Relaxed surfaces of Ti4CN3 (R-3m)

Miller indices refer to the conventional cell with roughly a = 3.0 Å, c = 29.6 Å. A slab's termination, or an adsorbate's site, needn't be the most stable one. Unless it was free, the lattice is the bulk crystal's, which may come from another functional.

A (01-18) slab (4 C, 12 N and 16 Ti atoms), relaxed in RPBE:
32
Lattice="3.0358 0 0 0 12.1587 0 0 0 21.1824" pbc="T T F"
N 0 6.036 7.332
C 0 9.147 7.305
N 0 0.062 7.36
N 0 3.049 7.35
Ti 1.518 1.538 7.528
Ti 1.518 4.569 7.522
Ti 1.518 7.613 7.452
Ti 1.518 10.645 7.494
N 1.518 1.534 9.495
N 1.518 4.559 9.488
C 1.518 7.613 9.482
N 1.518 10.667 9.473
Ti 0 0.03 9.576
Ti 0 3.036 9.574
Ti 0 6.112 9.556
Ti 0 9.114 9.554
Ti 1.518 1.517 11.607
Ti 1.518 4.592 11.628
Ti 1.518 7.594 11.626
Ti 1.518 10.67 11.608
N 0 0.013 11.687
N 0 3.038 11.709
C 0 6.093 11.7
N 0 9.147 11.695
Ti 0 0.009 13.654
Ti 0 3.061 13.689
Ti 0 6.093 13.731
Ti 0 9.137 13.66
N 1.518 1.485 13.822
N 1.518 10.657 13.832
C 1.518 4.559 13.878
N 1.518 7.67 13.85

A (01-18) slab with CO added as an adsorbate (9 C, 24 N, 1 O and 32 Ti atoms), relaxed in RPBE with the first 32 atoms held:
66
Lattice="6.0716 0 0 0 12.1587 0 0 0 21.1824" pbc="T T F"
N 0 0.062 6.11
N 3.036 0.062 6.11
N 0 3.049 6.1
N 3.036 3.049 6.1
N 0 6.036 6.082
N 3.036 6.036 6.082
C 0 9.147 6.055
C 3.036 9.147 6.055
Ti 1.518 7.613 6.202
Ti 4.554 7.613 6.202
Ti 1.518 10.645 6.244
Ti 4.554 10.645 6.244
Ti 1.518 1.538 6.278
Ti 4.554 1.538 6.278
Ti 1.518 4.569 6.272
Ti 4.554 4.569 6.272
N 1.518 1.534 8.245
N 4.554 1.534 8.245
N 1.518 4.559 8.238
N 4.554 4.559 8.238
C 1.518 7.613 8.232
C 4.554 7.613 8.232
N 1.518 10.667 8.223
N 4.554 10.667 8.223
Ti 0 0.03 8.326
Ti 3.036 0.03 8.326
Ti 0 3.036 8.324
Ti 3.036 3.036 8.324
Ti 0 6.112 8.306
Ti 3.036 6.112 8.306
Ti 0 9.114 8.304
Ti 3.036 9.114 8.304
N 0 0.013 10.434
N 3.036 0.012 10.433
Ti 1.515 1.518 10.354
Ti 4.556 1.518 10.354
Ti 1.504 4.604 10.395
Ti 4.567 4.604 10.395
C 0 6.094 10.432
Ti 1.506 7.585 10.388
Ti 4.566 7.585 10.388
N 0 9.145 10.442
N 3.036 9.149 10.439
Ti 1.514 10.67 10.356
Ti 4.558 10.67 10.356
N 0 3.041 10.457
N 3.036 3.039 10.452
C 3.036 6.094 10.455
Ti 0 0.005 12.401
Ti 3.036 0.009 12.399
Ti 0 3.038 12.435
Ti 3.036 3.059 12.433
Ti 0 9.144 12.41
Ti 3.036 9.138 12.403
Ti 3.036 6.099 12.482
N 1.516 1.481 12.57
N 4.555 1.481 12.57
C 1.528 4.545 12.63
C 4.543 4.545 12.63
Ti 0 6.083 12.554
N 1.53 7.684 12.589
N 4.542 7.684 12.589
N 1.518 10.658 12.577
N 4.554 10.658 12.577
C 0 5.766 14.76
O 0 5.459 15.87

A (01-18) slab with CO added as an adsorbate (9 C, 24 N, 1 O and 32 Ti atoms), relaxed in RPBE with the first 32 atoms held:
66
Lattice="6.0716 0 0 0 12.1587 0 0 0 21.1824" pbc="T T F"
N 0 0.062 6.11
N 3.036 0.062 6.11
N 0 3.049 6.1
N 3.036 3.049 6.1
N 0 6.036 6.082
N 3.036 6.036 6.082
C 0 9.147 6.055
C 3.036 9.147 6.055
Ti 1.518 7.613 6.202
Ti 4.554 7.613 6.202
Ti 1.518 10.645 6.244
Ti 4.554 10.645 6.244
Ti 1.518 1.538 6.278
Ti 4.554 1.538 6.278
Ti 1.518 4.569 6.272
Ti 4.554 4.569 6.272
N 1.518 1.534 8.245
N 4.554 1.534 8.245
N 1.518 4.559 8.238
N 4.554 4.559 8.238
C 1.518 7.613 8.232
C 4.554 7.613 8.232
N 1.518 10.667 8.223
N 4.554 10.667 8.223
Ti 0 0.03 8.326
Ti 3.036 0.03 8.326
Ti 0 3.036 8.324
Ti 3.036 3.036 8.324
Ti 0 6.112 8.306
Ti 3.036 6.112 8.306
Ti 0 9.114 8.304
Ti 3.036 9.114 8.304
Ti 1.518 4.585 10.291
Ti 1.518 10.674 10.345
N 3.038 0.011 10.434
N 6.069 0.011 10.434
Ti 1.518 1.524 10.36
Ti 4.554 1.526 10.351
Ti 4.553 4.595 10.395
Ti 1.518 7.593 10.383
Ti 4.554 7.596 10.362
N 0.001 9.153 10.441
N 3.035 9.153 10.441
Ti 4.554 10.668 10.352
N 0.006 3.039 10.461
N 3.029 3.039 10.461
C 0.005 6.092 10.458
C 3.031 6.092 10.458
Ti 3.108 2.978 12.434
Ti 5.999 2.977 12.433
Ti 0.009 9.162 12.407
Ti 3.027 9.162 12.407
Ti 0.008 12.152 12.4
Ti 3.027 12.152 12.4
Ti 3.101 6.173 12.481
Ti 6.006 6.173 12.48
N 1.518 1.49 12.577
N 4.553 1.514 12.585
C 4.553 4.561 12.623
N 4.553 7.645 12.606
N 1.518 7.677 12.609
N 1.518 10.659 12.58
N 4.554 10.66 12.578
C 1.517 4.559 13.096
C 1.513 4.537 14.417
O 1.509 4.518 15.607
